Relaxed surfaces of LaYTeO6 (P212121)

Miller indices refer to the conventional cell with roughly a = 9.3 Å, b = 5.4 Å, c = 10.2 Å. A slab's termination, or an adsorbate's site, needn't be the most stable one. Unless it was free, the lattice is the bulk crystal's, which may come from another functional.

A (210) slab (12 La, 72 O, 12 Te and 12 Y atoms), relaxed in r2SCAN:
108
Lattice="10.175 0 0 0 14.1507 0 0 0 26.3353" pbc="T T F"
O 7.156 6.446 7.782
O 5.258 12.279 7.822
O 7.85 9.979 8.282
O 4.828 3.968 8.706
O 4.23 0.535 8.822
O 0.023 0.748 8.83
Te 6.113 5.37 8.839
O 4.633 6.612 8.805
O 7.382 3.921 8.892
O 2.001 7.536 8.896
O 3.157 10.997 8.959
O 7.55 0.085 9.143
Te 3.998 12.787 9.055
Y 3.874 8.788 9.165
La 7.222 11.778 9.235
Y 6.317 1.947 9.324
La 2.629 5.101 9.314
O 0.859 3.722 9.391
La 8.02 8.149 9.382
La 1.994 1.501 9.748
O 2.328 13.183 9.868
O 9.897 6.545 10.094
O 0.023 9.263 10.062
O 9.528 12.544 10.244
Te 9.117 0.321 10.276
O 5.696 9.176 10.285
Y 9.199 4.275 10.392
Y 1.222 11.236 10.354
O 8.356 2.118 10.547
O 6.709 5.903 10.519
Te 1.088 7.772 10.585
O 5.001 12.574 10.6
O 2.49 9.175 10.836
O 2.935 3.305 11.087
O 2.37 6.461 11.221
O 5.555 2.174 11.314
O 0.432 0.816 11.429
O 7.425 10.716 11.446
O 7.984 14.031 11.793
O 7.638 8.06 11.962
Te 6.24 9.392 12.132
O 3.286 0.887 12.23
O 0.111 4.828 12.384
O 2.017 11.545 12.423
Te 4.104 2.672 12.457
O 7.796 4.166 12.533
O 0.69 7.993 12.461
O 4.614 4.536 12.633
Y 4.034 12.831 12.633
O 5.113 7.964 12.665
O 4.866 10.609 12.681
Y 6.326 5.995 12.787
La 7.377 1.812 13.014
La 3.016 9.062 13.183
La 8.104 12.164 13.153
La 2.289 5.264 13.322
Y 1.239 1.08 13.548
O 9.702 2.54 13.702
Y 9.121 8.395 13.703
O 9.953 10.617 13.654
O 0.026 13.262 13.67
O 2.708 2.909 13.802
Te 9.191 4.403 13.878
O 7.104 9.681 13.912
O 5.778 13.233 13.874
O 5.198 2.248 13.951
O 8.374 6.189 14.105
Te 1.153 11.834 14.203
O 2.551 13.166 14.373
O 2.896 7.195 14.542
O 5.52 6.26 14.907
O 2.338 10.51 14.889
O 0.468 4.901 15.021
O 7.458 0.614 15.115
O 8.022 3.77 15.248
O 7.578 12.051 15.499
O 10.088 8.652 15.735
O 1.622 1.172 15.816
O 3.268 4.957 15.788
Te 6.175 13.454 15.75
Y 4.111 2.8 15.943
Y 6.31 9.99 15.981
Te 4.029 6.755 16.059
O 4.44 8.682 16.091
O 0.609 12.05 16.05
O 4.81 0.53 16.242
O 5.111 11.963 16.274
O 7.416 8.043 16.467
La 7.081 5.574 16.587
O 5.947 3.353 16.944
La 7.717 1.974 17.021
Y 1.23 5.128 17.011
La 2.933 13.077 16.953
La 2.135 9.448 17.1
O 2.463 6.99 17.193
Y 8.962 12.438 17.171
Te 9.085 8.439 17.28
O 2.295 3.154 17.443
O 8.245 10.229 17.377
O 7.088 13.69 17.439
O 9.72 0.463 17.53
Te 1.026 1.705 17.496
O 5.111 6.327 17.505
O 9.318 6.54 17.513
O 9.915 3.107 17.629
O 2.763 11.247 18.053
O 0.17 8.947 18.513
O 2.069 0.63 18.553

A (211) slab (16 La, 96 O, 16 Te and 16 Y atoms), relaxed in r2SCAN with the first 58 atoms held:
144
Lattice="11.4882 0 0 -4.9523 13.2558 0 0 0 28.9121" pbc="T T F"
O 7.135 0.68 12.052
O 9.939 1.717 12.206
Te 11.306 0.318 12.334
Y 9.717 4.069 12.329
O 0.356 11.912 12.287
O -1.779 6.369 12.488
O -2.412 8.975 12.472
O -4.105 11.932 12.474
Y 1.68 9.972 12.569
Te 5.34 0.578 12.673
O 5.044 2.494 12.803
O 5.838 9.259 12.833
La 2.497 2.277 12.937
La 1.89 6.09 12.901
O 3.115 8.205 12.936
Y -1.943 11.241 12.865
Te 4.91 7.586 13.047
O 4.273 5.795 13.144
O 4.969 12.522 13.16
Te -1.056 7.929 13.302
O 3.609 0.184 13.519
O 6.641 6.747 13.455
Y 6.094 4.385 13.594
O -0.327 9.687 13.798
O 0.54 1.157 13.881
O 8.101 3.16 13.898
La 8.361 0.748 14.166
O 1.936 4.133 14.31
O 0.329 7.12 14.367
O 2.73 10.792 14.447
O 5.977 0.51 14.465
O -1.302 4.498 14.589
La 5.277 10.662 14.666
O -2.085 7.816 14.946
O 4.941 8.003 14.963
O -2.165 11.401 15.214
O 4.659 4.047 15.366
O 7.463 5.084 15.52
O 2.833 2.023 15.6
Te 8.83 3.685 15.648
Y 7.241 7.436 15.643
O 9.859 2.043 15.787
O 7.234 9.736 15.801
O 6.6 12.342 15.786
Y 4.156 0.083 15.882
Te 2.864 3.945 15.987
O 2.568 5.861 16.117
O 3.362 12.626 16.146
Y 0.533 1.352 16.178
La -0.587 9.457 16.214
O 0.639 11.572 16.249
La 0.021 5.644 16.251
Te 2.434 10.953 16.36
O 7.445 2.633 16.474
O 1.797 9.162 16.458
Te -3.532 11.296 16.615
O 1.133 3.551 16.832
O 4.165 10.114 16.769
O 7.924 3.815 7.878
O -1.508 10.82 7.919
La -1.298 3.621 8.065
O 10.231 1.447 8.543
O 3.131 0.821 8.698
O 2.914 4.798 8.664
O 4.483 10.305 8.741
O 2.549 8.413 8.837
O 2.173 11.959 8.784
O 0.145 5.578 8.966
Y 0.868 0.656 9.141
O 0.923 2.982 9.056
O -3.919 11.585 9.086
Te -2.635 10.155 9.218
O 5.608 4.943 9.328
Te 2.742 10.27 9.349
La 4.245 2.693 9.431
Y 4.039 6.569 9.425
O -1.663 8.53 9.424
La -0.237 12.33 9.392
O 8.303 5.877 9.476
Te 7.378 4.246 9.642
Y 0.374 7.803 9.72
O 6.675 2.46 9.807
O 7.352 9.132 9.751
Te 1.461 4.565 9.919
O 0.982 9.993 10.093
Y 8.733 1.192 10.236
O 9.137 3.385 10.218
O 2.116 6.347 10.538
O -1.811 11.04 10.649
O 5.62 13.016 10.61
La 5.799 10.635 10.748
O 4.448 0.793 10.987
O 2.82 3.754 11.044
O 5.148 7.433 11.112
O 3.337 10.509 11.123
La 7.787 7.241 11.231
O 1.152 1.168 11.285
O 0.363 4.477 11.519
O 7.329 4.644 11.594
O 0.338 8.016 11.923
Y 3.65 7.731 16.915
O 9.612 4.451 17.221
O 5.622 6.494 17.214
O -2.8 13.033 17.167
O 5.171 0.899 17.689
La 5.861 4.112 17.665
O -0.354 7.536 17.677
O -2.181 10.42 17.683
O 3.48 3.821 17.788
O 7.707 7.856 17.879
La 7.77 0.796 18.035
O 6.871 11.205 18.237
O 2.483 11.43 18.236
O 0.348 1.556 18.479
O 2.284 7.544 18.683
O 0.511 5.366 18.842
O 4.987 8.521 18.762
Y 4.74 10.773 18.852
O 7.464 5.403 19.043
Te 6.374 7.038 18.976
Y 1.653 3.42 19.055
O 4.765 13.174 19.175
O 8.973 2.439 19.43
Y 9.621 4.812 19.392
Te 0.508 7.271 19.406
Te 4.873 0.996 19.545
O 5.743 2.63 19.617
La -2.496 8.997 19.712
O 0.189 9.189 19.708
O 3.112 1.678 19.812
O 4.937 6.093 19.783
La -3.19 12.618 19.792
Te 10.554 1.51 19.872
O -0.738 12.508 19.893
O 6.54 0.129 20.032
Y 1.344 11.044 20.032
O -1.236 6.832 20.12
O -0.293 3.265 20.325
O 6.998 7.881 20.508
O 3.275 10.149 20.484
La 3.59 7.804 20.693
O -2.931 10.801 20.827
O 1.431 7.018 21.027
O -0.024 0.594 21.159

A (012) slab (12 La, 72 O, 12 Te and 12 Y atoms), relaxed in r2SCAN with the first 42 atoms held:
108
Lattice="9.2981 0 0 0 14.7417 0 0 0 26.7324" pbc="T T F"
La 7.948 0.986 11.179
O 8.076 9.878 11.222
O 1.028 0.812 11.55
O 5.677 8.836 11.501
O 3.427 14.512 11.83
La 3.299 8.662 11.872
O 1.222 6.948 12.014
O 0.97 4.025 12.156
O 7.458 4.432 12.441
Te 2.295 5.362 12.436
O 6.065 0.25 12.546
O 7.882 7.642 12.526
Y 4.989 12.879 12.528
Y 4.309 1.925 12.636
O 3.679 10.933 12.598
O 1.103 11.896 12.661
Te 7.003 9.382 12.786
O 3.621 6.62 13.041
O 6.489 11.198 13.017
O 3.546 4.043 13.122
La 5.999 6.241 13.197
La 1.35 14.289 13.535
O 8.195 1.746 13.611
O 1.84 9.332 13.715
O 8.27 13.911 13.691
Te 2.354 11.149 13.946
Y 8.958 3.864 14.097
O 5.752 8.634 14.071
O 8.328 9.598 14.135
O 1.416 5.539 14.186
Y 0.34 7.652 14.204
O 3.233 12.889 14.206
Te 6.944 0.427 14.297
O 2.809 1.357 14.291
O 5.619 1.764 14.577
O 5.871 13.583 14.718
O 8.076 6.018 14.903
La 7.948 11.868 14.861
O 5.677 4.977 15.183
O 1.028 11.694 15.231
O 3.427 10.653 15.511
La 3.299 4.803 15.553
O 1.745 8.227 7.356
O 5.736 12.888 7.676
O 4.044 10.282 8.115
La 3.476 12.644 8.26
O 3.479 3.858 8.462
Te 2.488 9.282 8.586
O 1.641 11.021 8.567
O 7.808 11.6 8.837
O 6.154 4.184 8.865
O 7.519 8.114 8.931
O 3.777 0.151 8.982
O 1.271 1.25 9.019
Y 4.854 2.269 9.066
O 6.641 0.281 9.178
Y 4.404 5.67 9.16
Te 6.764 13.145 9.214
La 6.237 9.683 9.258
O 3.776 8.044 9.404
La 1.35 3.535 9.675
O 1.829 13.295 9.93
O 8.339 2.94 10.035
O 8.513 5.494 10.055
O 1.469 9.159 10.238
Te 2.36 0.37 10.269
O 5.358 12.446 10.28
Y 0.295 11.558 10.434
Te 7.115 4.309 10.544
Y 8.892 7.625 10.47
O 3.228 2.108 10.64
O 2.816 5.327 10.619
O 8.075 13.337 10.614
O 5.779 5.683 10.875
O 5.904 2.735 11.015
O 1.254 3.054 15.717
O 1.13 0.106 15.858
O 7.465 0.462 16.114
O 7.877 3.681 16.093
O 3.426 7.193 16.119
Te 2.466 1.48 16.189
Y 4.944 8.973 16.299
Y 4.243 12.905 16.263
Te 7.009 5.419 16.463
O 0.709 8.085 16.453
O 6.118 11.371 16.494
O 3.863 0.295 16.678
O 3.69 2.849 16.698
O 6.478 7.236 16.802
La 5.999 2.254 17.057
O 8.425 12.487 17.328
Te 2.115 7.386 17.519
La 1.588 10.848 17.475
Y 9.053 0.119 17.572
O 1.992 5.508 17.555
Y 0.205 3.52 17.667
O 5.92 4.539 17.714
O 8.426 5.638 17.75
O 2.87 12.417 17.802
O 1.505 1.605 17.867
O 3.159 8.931 17.896
Te 7.137 11.249 18.146
O 6.29 9.51 18.166
O 8.128 1.931 18.27
La 8.125 7.887 18.472
O 8.693 10.249 18.617
O 1.087 7.643 19.056
O 6.394 12.304 19.376

A (102) slab (12 La, 72 O, 12 Te and 12 Y atoms), relaxed in r2SCAN:
108
Lattice="5.3335 0 0 0 21.1979 0 0 0 28.3574" pbc="T T F"
La 3.928 19.82 7.785
O 4.94 5.449 7.915
O 2.29 17.88 7.975
O 0.406 0.087 8.096
O 2.702 11.309 8.363
O 2.296 2.088 8.531
O 3.094 7.536 8.48
O 5.183 16.167 8.541
Y 1.06 3.952 8.743
La 1.321 13.196 8.799
Y 1.656 9.174 8.865
O 0.041 10.792 8.958
O 5.307 18.743 9.142
Te 1.203 17.212 9.334
Te 4.197 6.335 9.398
O 4.42 13.22 9.361
O 2.787 20.6 9.499
Te 1.361 0.799 9.578
O 1.93 15.34 9.607
O 2.756 4.976 9.712
O 0.375 7.563 9.657
O 0.073 2.286 9.839
Te 3.858 11.45 9.923
O 5.242 4.943 10.428
O 3.017 9.787 10.419
La 4.028 15.391 10.548
O 2.604 17.655 10.691
O 2.373 12.438 10.807
O 0.337 20.973 10.878
Y 3.831 3.175 11.138
O 0.186 17.192 11.11
Y 4.241 19.233 11.085
O 2.338 1.474 11.162
O 3.699 6.977 11.175
O 4.872 11.267 11.533
La 1.464 6.335 11.638
O 5.107 13.98 12.269
La 4.162 9.045 12.371
O 2.222 4.159 12.47
O 1.121 8.509 12.686
O 2.678 19.591 12.744
Y 1.175 12.172 12.84
O 3.166 15.751 12.879
Y 1.578 17.416 12.922
La 1.25 0.338 13.004
O 5.021 2.983 13.058
O 5.199 19.054 13.194
O 0.308 5.646 13.632
O 2.678 10.508 13.663
O 4.34 0.251 13.861
Te 4.284 14.585 13.874
Te 1.098 3.949 13.979
O 2.838 13.277 14.056
O 0.392 15.87 14.144
O 3.059 7.769 14.213
O 0.172 10.363 14.301
Te 3.765 19.691 14.379
O 1.673 2.191 14.496
Te 1.618 9.055 14.483
O 0.011 13.132 14.694
O 2.975 17.994 14.726
O 2.533 4.586 15.164
O 2.354 20.656 15.3
La 3.917 2.104 15.354
Y 4.245 6.224 15.435
O 0.499 7.889 15.479
Y 3.842 11.468 15.517
O 0.012 4.049 15.613
O 3.788 15.131 15.671
O 4.889 19.481 15.887
La 1.496 14.595 15.986
O 2.44 9.66 16.089
La 4.131 17.305 16.72
O 2.205 12.372 16.824
O 5.005 0.968 17.196
O 2.852 6.448 17.247
O 1.032 16.663 17.182
Y 1.164 20.465 17.22
Y 1.575 4.407 17.273
O 3.003 2.667 17.48
O 5.039 11.202 17.551
O 5.271 5.984 17.667
La 1.361 8.249 17.809
O 0.35 13.853 17.939
O 2.575 18.697 17.93
Te 1.191 12.189 18.435
O 2.74 0.156 18.518
O 0.089 18.664 18.645
O 3.041 16.077 18.7
Te 4.028 1.643 18.779
O 4.596 8.3 18.75
O 0.121 3.039 18.859
Te 3.87 6.428 19.023
O 1.753 10.42 18.997
Te 1.53 17.304 18.959
O 2.641 4.897 19.216
O 2.708 12.848 19.4
Y 4.323 14.466 19.493
La 3.988 10.444 19.559
Y 3.727 19.688 19.614
O 4.963 0.354 19.826
O 2.516 7.473 19.817
O 0.427 16.104 19.877
O 0.035 12.331 19.995
O 3.073 2.355 20.261
O 4.957 5.76 20.382
O 2.273 18.191 20.443
La 1.261 3.82 20.573

A (112) slab (12 La, 72 O, 12 Te and 12 Y atoms), relaxed in r2SCAN with the first 39 atoms held:
108
Lattice="10.7192 0 0 5.3076 13.7531 0 0 0 25.8694" pbc="T T F"
O 2.321 2.415 11.204
O 6.308 13.545 11.243
O 8.804 5.857 11.361
La 4.788 3.301 11.836
O 3.776 7.157 11.762
O 7.02 8.71 11.844
O 13.909 12.305 11.833
O 11.349 13.312 11.782
O 13.019 9.887 11.935
Te 2.535 0.632 11.991
O 10.467 10.519 12.007
Te 12.114 11.585 12.01
O 7.04 2.618 12.367
O 11.364 5.902 12.368
Y 9.859 0.337 12.565
O 5.686 5.388 12.651
La 4.552 9.423 12.665
Y 11.775 3.657 12.915
La 11.602 8.244 12.904
Y 8.284 10.531 12.918
O 3.931 1.442 13.042
O 9.592 2.749 12.99
O 3.131 4.658 13.013
Y 7.547 6.756 13.068
O 8.218 12.827 13.089
O 1.235 1.324 13.294
Te 4.151 6.212 13.417
O 9.234 8.369 13.481
O 6.209 10.723 13.905
O 11.984 11.79 13.896
Te 7.946 2.853 14.05
O 5.451 7.575 13.982
La 5.804 0.314 14.063
O 8.171 0.901 14.132
O 8.075 4.75 14.075
O 13.475 7.335 14.123
O 15.694 13.056 14.627
O 14.374 10.432 14.666
O 6.15 2.745 14.784
O 3.43 2.528 8.093
O 8.697 2.359 8.23
Te 5.101 3.421 8.398
O 12.375 9.51 8.411
O 6.525 10.399 8.418
La 7.715 6.461 8.531
O 15.611 12.841 8.46
O 11.258 1.502 8.628
O 9.658 11.976 8.693
O 13.144 13.511 8.671
Te 9.479 0.771 8.772
O 9.758 5.659 8.923
O 13.475 8.682 8.897
La 7.353 12.576 9.071
La 14.071 11.044 9.205
Y 1.714 3.266 9.274
O 6.733 4.606 9.254
O 8.388 8.566 9.276
O 5.829 7.728 9.42
O 4.082 4.565 9.586
Y 10.952 13.516 9.567
O 5.672 2.154 9.697
O 12.36 5.671 9.698
Y 3.557 6.839 9.684
Y 10.211 10.011 9.668
Te 6.768 9.363 9.97
O 11.908 11.505 10.099
O 3.564 0.154 10.493
La 8.407 3.414 10.502
O 9.278 1.141 10.591
Te 10.642 5.943 10.595
O 10.805 7.839 10.594
O 5.138 10.184 10.573
O 7.961 10.772 10.637
O 10.755 3.965 10.749
O 11.662 4.202 15.061
O 4.323 5.618 15.24
O 11.258 9.041 15.25
O 8.79 10.22 15.152
La 2.109 0.248 15.251
O 7.781 7.357 15.363
Te 9.43 8.41 15.443
Te 5.233 11.197 15.518
O 10.27 6.704 15.637
O 8.707 2.777 15.794
O 2.881 2.397 16.007
Y 9.201 0.463 16.117
Y 12.614 10.769 16.059
Y 5.652 7.391 16.24
O 9.575 13.448 16.184
La 12.649 6.686 16.28
O 5.804 9.645 16.422
O 6.732 12.105 16.412
O 12.358 13.576 16.412
Y 4.905 3.737 16.466
La 8.666 5.094 16.476
O 11.201 1.598 16.621
Te 1.343 3.337 16.653
O 14.642 11.96 16.732
O 6.403 5.338 17.005
O 13.296 8.764 17.121
O 3.705 7.848 17.24
O 9.187 8.712 17.28
La 8.68 10.966 17.3
O 2.665 4.527 17.353
O 10.907 11.492 17.361
O 5.477 1.865 17.482
O 10.701 4.174 17.609
Te 10.872 13.719 17.586

A (011) slab (12 La, 72 O, 12 Te and 12 Y atoms), relaxed in r2SCAN:
108
Lattice="9.2981 0 0 0 11.4882 0 0 0 31.0115" pbc="T T F"
O 3.607 5.141 7.982
O 3.358 1.065 8.142
Y 4.259 3.183 8.233
O 6.014 1.541 8.49
Y 4.711 11.204 9.258
O 5.67 7.093 9.398
La 1.478 1.223 9.466
La 3.287 6.669 9.51
O 5.915 3.782 9.711
O 3.565 9.295 9.744
O 8.363 1.241 9.773
O 1.004 10.419 9.798
O 2.935 3.08 9.912
O 6.547 9.696 9.978
Te 6.799 2.174 10.098
O 1.313 5.28 10.606
Te 6.759 7.928 10.643
O 3.178 0.136 10.848
O 7.801 6.329 10.794
O 5.799 0.875 11.016
Te 2.297 9.832 11.075
O 1.781 8.03 11.254
Te 2.328 3.931 11.498
O 3.743 5.255 11.494
O 1.006 2.548 11.595
La 8.111 10.899 11.577
O 7.415 2.976 11.694
O 8.194 8.586 11.731
La 6.057 5.021 11.854
O 5.576 7.59 12.045
Y 0.344 6.633 12.261
O 1.022 10.647 12.285
O 3.565 2.886 12.602
O 3.428 9.837 12.691
Y 4.23 0.695 12.855
O 1.46 4.646 13.107
O 6.125 10.559 13.154
Y 9.014 3 13.481
O 8.079 5.3 13.504
O 8.214 0.851 13.669
Y 4.961 8.609 13.956
O 5.692 4.439 14.148
O 1.167 7.66 14.337
La 1.372 10.176 14.492
O 2.826 0.656 14.596
O 5.636 1.17 14.581
La 3.329 4.382 14.627
O 3.738 6.746 14.66
O 8.297 9.936 14.674
Te 6.965 11.304 14.744
O 6.536 7.159 14.811
Te 7.026 5.364 15.181
O 1.223 2.747 15.304
O 7.92 3.622 15.465
O 3.271 9.104 15.547
O 5.872 9.979 15.708
Te 2.377 7.362 15.83
O 1.887 5.568 16.201
Te 2.316 1.422 16.268
O 3.648 2.79 16.337
O 0.987 0.068 16.431
O 7.475 0.583 16.416
O 8.387 5.981 16.352
La 7.978 8.344 16.384
La 6.021 2.55 16.519
O 5.816 5.067 16.675
O 1.043 8.287 16.864
Y 0.312 4.118 17.056
O 3.565 0.387 17.342
O 3.43 7.427 17.508
Y 4.365 9.726 17.53
O 1.476 2.168 17.857
O 6.109 8.08 17.905
Y 8.879 0.543 18.156
O 8.077 2.889 18.321
O 8.214 9.841 18.409
O 5.671 2.079 18.727
Y 4.993 6.093 18.751
O 0.927 5.136 18.967
La 1.408 7.705 19.157
O 3.545 4.14 19.28
O 2.766 9.75 19.317
La 3.462 1.827 19.435
O 5.655 10.178 19.416
O 8.392 7.471 19.518
Te 6.977 8.796 19.514
O 6.43 4.696 19.757
Te 6.946 2.895 19.936
O 1.15 0.364 19.995
O 7.827 1.102 20.164
O 3.152 6.397 20.217
Te 2.11 4.798 20.369
O 5.962 7.446 20.405
Te 2.149 10.552 20.914
O 1.898 3.03 21.034
O 7.584 9.646 21.1
O 5.653 2.307 21.213
O 3.714 11.485 21.238
O 8.214 3.431 21.268
O 1.266 8.944 21.301
La 6.127 0.016 21.545
La 7.936 6.057 21.501
O 1.021 5.633 21.613
Y 0.062 1.522 21.754
O 1.365 11.186 22.521
Y 8.908 9.543 22.778
O 8.007 0.173 22.87
O 8.256 7.585 23.03

A (112) slab (12 La, 72 O, 12 Te and 12 Y atoms), relaxed in r2SCAN with the first 36 atoms held:
108
Lattice="10.7192 0 0 5.3076 13.7531 0 0 0 25.4138" pbc="T T F"
O 7.628 8.64 11.243
O 6.308 6.017 11.282
O 14.112 12.082 11.4
O 11.349 5.784 11.821
O 9.084 13.383 11.801
O 7.02 1.182 11.883
O 3.19 4.777 11.872
La 10.095 9.526 11.875
O 2.3 2.359 11.974
O 10.467 2.992 12.046
Te 12.114 4.057 12.049
Te 7.843 6.857 12.03
O 12.348 8.843 12.406
O 5.952 12.128 12.407
Y 4.448 6.562 12.604
La 4.552 1.895 12.704
O 10.993 11.613 12.69
La 0.883 0.716 12.943
Y 8.284 3.003 12.957
O 4.181 8.974 13.029
Y 6.364 9.883 12.954
O 8.218 5.299 13.128
O 9.238 7.667 13.081
O 8.438 10.883 13.052
Y 12.854 12.981 13.107
O 6.543 7.549 13.333
O 9.234 0.841 13.521
Te 9.459 12.437 13.456
O 6.209 3.195 13.944
O 11.984 4.262 13.935
O 5.451 0.047 14.021
La 11.111 6.539 14.102
Te 13.254 9.078 14.089
O 13.383 10.975 14.114
O 2.76 7.126 14.171
O 8.063 13.56 14.162
O 10.991 11.127 7.315
O 8.848 9.243 7.869
O 14.019 8.628 8.33
O 1.631 2.034 8.424
O 6.508 2.862 8.461
O 4.929 5.353 8.49
La 12.845 12.56 8.549
Te 10.41 9.955 8.61
O 9.664 4.451 8.723
O 2.463 6.004 8.73
O 5.88 7.79 8.665
Te 4.104 7.032 8.81
O 2.707 1.215 8.965
O 14.955 11.857 8.988
La 7.357 5.007 9.122
La 3.365 3.548 9.228
O 8.337 0.962 9.264
Y 7.052 9.573 9.308
O 5.782 0.18 9.472
O 10.875 8.352 9.498
Y 10.957 5.985 9.575
Y 10.201 2.464 9.685
O 11.867 10.722 9.715
O 6.885 11.954 9.668
Y 8.818 13.13 9.718
O 9.262 10.83 9.857
Te 6.768 1.798 9.996
O 11.911 3.976 10.14
O 8.875 6.394 10.521
O 10.782 0.334 10.631
O 5.145 2.649 10.609
O 3.917 7.356 10.64
La 13.796 9.623 10.627
Te 5.199 12.192 10.618
O 7.996 3.199 10.651
O 5.392 10.206 10.778
O 5.048 5.543 14.713
O 3.732 2.84 14.805
O 11.438 8.949 14.764
O 6.267 10.361 15.109
O 8.828 2.693 15.196
O 11.328 1.582 15.336
La 7.433 6.454 15.283
O 9.641 11.79 15.258
O 13.146 13.573 15.416
Te 9.484 0.877 15.489
Te 5.285 3.653 15.605
O 15.667 12.953 15.656
O 14.009 8.997 15.831
Y 1.841 3.478 15.963
O 8.204 8.563 16.051
O 9.602 5.87 16.205
Y 3.823 6.698 16.162
Y 10.916 13.588 16.326
O 12.371 5.93 16.399
La 7.399 12.816 16.383
O 5.894 2.129 16.523
O 6.766 4.579 16.493
Y 10.253 9.943 16.495
La 14.023 11.345 16.499
O 5.798 7.784 16.686
Te 6.673 9.513 16.706
O 3.939 4.444 16.781
O 11.762 11.503 17.018
O 3.699 0.1 17.208
O 9.238 1.171 17.332
La 8.66 3.387 17.357
O 10.922 3.944 17.43
O 10.873 8.032 17.443
O 8.022 10.652 17.429
Te 10.89 6.14 17.608
O 5.32 10.365 17.658

A (001) slab (8 La, 48 O, 8 Te and 8 Y atoms), relaxed in r2SCAN:
72
Lattice="5.3335 0 0 0 9.2981 0 0 0 36.1808" pbc="T T F"
O 0.405 3.531 7.872
O 5.207 6.466 8.405
O 2.331 0.941 8.918
O 5.168 0.921 9.059
Te 1.074 2.33 9.062
Y 4.297 4.865 9.365
La 1.056 7.885 9.383
O 2.516 3.38 9.864
O 2.67 6.22 10.474
O 0.091 3.074 10.554
O 4.56 8.282 10.742
La 3.723 1.201 10.922
O 5.088 5.72 11.304
Y 1.513 4.386 11.932
Te 3.744 7.04 11.911
O 2.431 8.455 12.211
O 3.1 2.86 12.654
O 5.08 1.034 12.919
O 2.84 5.822 13.075
O 4.894 7.479 13.385
O 0.341 3.6 13.684
Te 4.26 2.319 14.064
Y 1.149 8.96 14.135
O 2.825 1.226 14.822
La 4.123 6.022 15.151
O 0.005 1.43 15.438
O 3.744 3.643 15.359
O 2.641 7.889 15.644
O 1.069 5.678 15.733
La 1.475 3.312 15.949
O 0.123 8.075 16.248
Y 3.811 0.339 16.894
Te 1.564 7.005 17.033
O 2.989 5.751 17.453
O 2.262 1.845 17.726
O 0.324 3.681 18.025
O 2.342 8.33 18.156
O 0.405 6.494 18.455
O 5.011 1.102 18.727
Te 1.103 2.356 19.148
Y 4.189 4.988 19.286
O 2.544 3.426 19.933
La 1.192 7.961 20.232
O 1.597 1.029 20.447
O 0.025 3.24 20.537
O 2.662 6.079 20.743
O 4.257 8.292 20.822
La 3.877 1.373 21.03
O 5.175 5.875 21.359
Y 1.518 4.311 22.046
Te 3.74 6.968 22.117
O 2.326 8.249 22.497
O 3.107 2.83 22.796
O 5.16 1.173 23.105
O 2.92 5.683 23.262
O 4.901 7.509 23.527
O 0.236 3.806 23.97
Y 1.153 9.035 24.248
Te 4.256 2.391 24.27
O 2.913 1.071 24.876
La 4.277 5.85 25.259
O 3.44 3.633 25.439
O 2.575 7.723 25.627
O 5.33 1.57 25.707
O 0.151 8.029 26.317
Y 3.703 0.216 26.816
La 1.611 3.236 26.797
O 2.832 5.57 27.122
Te 1.593 6.979 27.119
O 0.336 5.59 27.263
O 2.793 1.817 27.775
O 2.261 8.18 28.309

A (011) slab (12 La, 72 O, 12 Te and 12 Y atoms), relaxed in r2SCAN:
108
Lattice="9.2981 0 0 0 11.4882 0 0 0 29.6698" pbc="T T F"
O 6.196 10.272 7.866
O 8.65 0.438 8.268
O 8.118 4.801 8.398
Y 8.374 2.603 8.722
O 5.542 4.296 8.808
O 1.287 7.951 8.854
Y 5.155 8.627 8.876
La 1.218 10.345 8.893
O 6.298 1.384 8.97
O 2.686 0.778 9.057
La 3.325 4.484 9.15
O 3.742 6.808 9.136
Te 7.121 11.172 9.249
O 6.568 7.058 9.365
O 8.357 9.728 9.45
Te 6.905 5.217 9.799
O 1.021 2.803 9.869
O 3.294 9.244 10.04
Te 2.365 7.49 10.314
O 5.932 10 10.439
O 7.636 3.486 10.519
O 1.856 5.656 10.615
Te 2.238 1.448 10.734
O 3.513 2.903 10.786
O 7.596 0.527 10.967
O 8.232 5.867 11.05
O 1.036 11.479 11.015
La 7.976 8.216 11.111
La 5.798 2.257 11.198
O 5.584 5.088 11.236
O 1.03 8.305 11.435
O 3.648 0.547 11.792
Y 0.278 4.178 11.767
O 3.44 7.49 11.952
Y 4.297 9.784 12.12
O 1.42 2.162 12.355
O 6.012 8.098 12.558
Y 8.934 0.514 12.83
O 8.123 2.765 13.014
O 8.153 9.86 13.11
Y 4.949 6.067 13.159
O 5.659 1.883 13.547
O 1.072 5.219 13.633
La 1.356 7.769 13.698
O 2.776 9.785 13.811
O 3.627 4.267 13.857
O 8.247 7.424 13.927
La 3.253 1.899 13.965
O 5.586 10.167 14.018
O 6.465 4.625 14.179
Te 6.91 8.806 14.154
O 1.217 0.352 14.611
Te 6.988 2.836 14.574
O 3.21 6.668 14.729
O 7.859 1.106 14.941
Te 2.339 4.938 15.095
O 5.866 7.422 15.059
O 1.816 3.149 15.491
Te 2.261 10.456 15.516
O 3.598 0.35 15.742
La 7.902 5.875 15.705
O 0.937 9.095 15.652
O 8.277 3.507 15.813
O 7.425 9.477 15.859
La 6.005 0.005 15.972
O 5.722 2.555 16.037
O 1.01 5.891 16.123
Y 0.3 1.707 16.511
O 3.504 9.402 16.56
O 3.474 5.009 16.656
Y 4.285 7.26 16.84
O 1.363 11.164 17.112
O 6.069 5.612 17.315
Y 8.946 9.478 17.55
O 8.089 0.284 17.717
Y 4.927 3.595 17.902
O 8.297 7.227 17.878
O 5.679 10.957 18.235
O 0.935 2.686 18.434
La 1.149 5.517 18.471
O 3.583 1.906 18.62
La 3.327 11.046 18.559
O 2.946 7.246 18.703
O 5.685 7.784 18.655
O 8.162 4.871 18.884
Te 6.888 6.326 18.935
O 6.505 2.118 19.054
O 2.987 4.287 19.151
O 1.283 9.262 19.23
Te 7.014 0.284 19.356
O 7.943 10.018 19.63
O 5.67 4.971 19.801
Te 2.256 2.557 19.871
O 3.708 9.534 20.22
O 1.919 0.716 20.305
Te 2.472 8.091 20.421
O 8.391 0.965 20.534
La 7.974 3.29 20.52
O 7.335 6.996 20.613
O 1.649 6.389 20.7
La 5.867 8.917 20.777
Y 0.506 10.635 20.794
O 5.936 11.311 20.816
O 0.893 3.478 20.862
Y 3.725 5.171 20.947
O 3.469 2.973 21.272
O 4.001 7.335 21.402
O 1.547 8.99 21.803
